Relaxed structures: Fm-3m Ag(100) on Pm-3m UO3(100)

4 cells of Ag(100) on 2 of UO3(100), with [01-1] along [011]; the film is strained by +1.2% and +1.2% in the plane and −1.7% along its normal. The learned potential PET-MAD placed the film on the substrate, for up to three pairs of terminations. DFT then relaxed up to 6 Å on each side of the interface, with the rest of the substrate held and the rest of the film rigid, and the same atoms of each slab alone.

The interface (24 Ag, 30 O and 10 U atoms), relaxed in r2SCAN+rVV10:
64
Lattice="4.1305 4.1305 0 -4.1305 4.1305 0 0 0 44.8" pbc="T T F"
O -4.093 4.109 6.661
U 4.094 4.108 8.442
O 1.879 4.49 8.388
O -0.429 6.019 8.436
O 0.348 2.189 8.475
O -1.961 3.721 8.53
U -0.039 4.107 8.519
O 4.051 4.109 10.347
O 0.026 4.147 10.702
U 0 0 12.644
O 0 2.065 12.644
O -2.065 4.13 12.644
U 0 4.131 12.644
O 2.065 4.13 12.644
O 0 6.196 12.644
O 0 0 14.709
O 0 4.131 14.709
U 0 0 16.774
O 0 2.065 16.774
O -2.065 4.13 16.774
U 0 4.131 16.774
O 2.065 4.13 16.774
O 0 6.196 16.774
O 0 0 18.84
O 0 4.131 18.84
U 0 0 20.905
O 0 2.065 20.905
O -2.065 4.13 20.905
U 0 4.131 20.905
O 2.065 4.13 20.905
O 0 6.196 20.905
O -4.128 4.131 22.959
O -0.002 4.136 23.115
U 0.001 0.007 25.054
U 0.002 4.137 25.061
O 0.303 1.991 25.204
O -2.143 3.837 25.212
O 2.146 4.44 25.204
O -0.3 6.284 25.213
O 0.006 4.135 27.015
Ag 0.022 1.984 28.105
Ag -2.149 4.12 28.104
Ag 2.157 4.157 28.105
Ag -0.015 6.291 28.104
Ag 0.004 0.007 30.089
Ag -2.062 2.073 30.101
Ag 2.07 2.073 30.101
Ag 0.004 4.138 30.12
Ag 0.004 2.067 32.103
Ag -2.067 4.138 32.103
Ag 2.076 4.138 32.103
Ag 0.004 6.21 32.103
Ag 0.004 0.008 34.098
Ag -2.061 2.073 34.098
Ag 2.07 2.073 34.098
Ag 0.004 4.138 34.098
Ag 0 2.071 36.116
Ag -2.065 4.136 36.116
Ag 2.066 4.136 36.116
Ag 0 6.202 36.116
Ag 0 0.008 38.087
Ag -2.066 2.073 38.087
Ag 2.065 2.073 38.087
Ag 0 4.138 38.087

The slab of Pm-3m UO3(100) alone (30 O and 10 U atoms), relaxed in r2SCAN+rVV10:
40
Lattice="4.1305 4.1305 0 -4.1305 4.1305 0 0 0 33.6" pbc="T T F"
O -4.093 4.109 6.683
O 1.879 4.49 8.41
O 0.348 2.189 8.498
U -0.039 4.107 8.542
U 4.094 4.108 8.465
O -0.429 6.019 8.458
O -1.961 3.721 8.553
O 4.051 4.109 10.369
O 0.026 4.147 10.725
U 0 0 12.666
O 0 2.065 12.666
O -2.065 4.13 12.666
U 0 4.131 12.666
O 2.065 4.13 12.666
O 0 6.196 12.666
O 0 0 14.732
O 0 4.131 14.732
U 0 0 16.797
O 0 2.065 16.797
O -2.065 4.13 16.797
U 0 4.131 16.797
O 2.065 4.13 16.797
O 0 6.196 16.797
O 0 0 18.862
O 0 4.131 18.862
U 0 0 20.927
O 0 2.065 20.927
O -2.065 4.13 20.927
U 0 4.131 20.927
O 2.065 4.13 20.927
O 0 6.196 20.927
O -4.13 4.13 22.895
O -0.002 4.13 23.134
O -0.311 1.94 25.11
O 2.187 3.821 25.108
U -0.003 4.129 25.083
U 4.128 4.129 25.057
O -2.192 4.438 25.113
O 0.306 6.319 25.11
O -0.001 4.129 26.869

The strained slab of Fm-3m Ag(100) alone (24 Ag atoms), relaxed in r2SCAN+rVV10:
24
Lattice="4.1305 4.1305 0 -4.1305 4.1305 0 0 0 23.04" pbc="T T F"
Ag 0.003 2.071 6.527
Ag -2.062 4.136 6.527
Ag 2.068 4.136 6.527
Ag 0.003 6.201 6.527
Ag 0.004 0.004 8.498
Ag -2.062 2.07 8.498
Ag 2.069 2.07 8.498
Ag 0.004 4.135 8.498
Ag 0.005 2.069 10.515
Ag -2.06 4.134 10.515
Ag 2.071 4.134 10.515
Ag 0.005 6.199 10.515
Ag -2.058 2.069 12.524
Ag -4.123 4.134 12.524
Ag 0.007 4.134 12.524
Ag -2.058 6.199 12.524
Ag 0.003 2.067 14.542
Ag -2.062 4.133 14.542
Ag 2.068 4.133 14.542
Ag 0.003 6.198 14.542
Ag 0.003 0.004 16.513
Ag -2.063 2.069 16.513
Ag 2.068 2.069 16.513
Ag 0.003 4.134 16.513
